Relaxed crystal structures

FePd3 (P63/mmc), relaxed in PBE:
{"group": "P6_3/mmc", "cell": {"a": 5.525, "c": 4.452}, "sites": [["Pd", "6h", 0.8311, 0.6622, 0.25], ["Fe", "2c", "1/3", "2/3", 0.25]]}

MnPt3 (P63/mmc), relaxed in r2SCAN:
{"group": "P6_3/mmc", "cell": {"a": 5.528, "c": 4.552}, "sites": [["Pt", "6h", 0.8336, 0.6672, 0.25], ["Mn", "2c", "1/3", "2/3", 0.25]]}

MnNi3 (P63/mmc), relaxed in r2SCAN:
{"group": "P6_3/mmc", "cell": {"a": 5.045, "c": 4.088}, "sites": [["Ni", "6h", 0.8369, 0.6738, 0.25], ["Mn", "2c", "1/3", "2/3", 0.25]]}

Fe3Pd (P63/mmc), relaxed in r2SCAN:
{"group": "P6_3/mmc", "cell": {"a": 5.206, "c": 4.469}, "sites": [["Fe", "6h", 0.8336, 0.6672, 0.25], ["Pd", "2c", "1/3", "2/3", 0.25]]}

Fe3Zn (P63/mmc), relaxed in r2SCAN:
{"group": "P6_3/mmc", "cell": {"a": 5.181, "c": 4.201}, "sites": [["Fe", "6h", 0.839, 0.678, 0.25], ["Zn", "2c", "1/3", "2/3", 0.25]]}
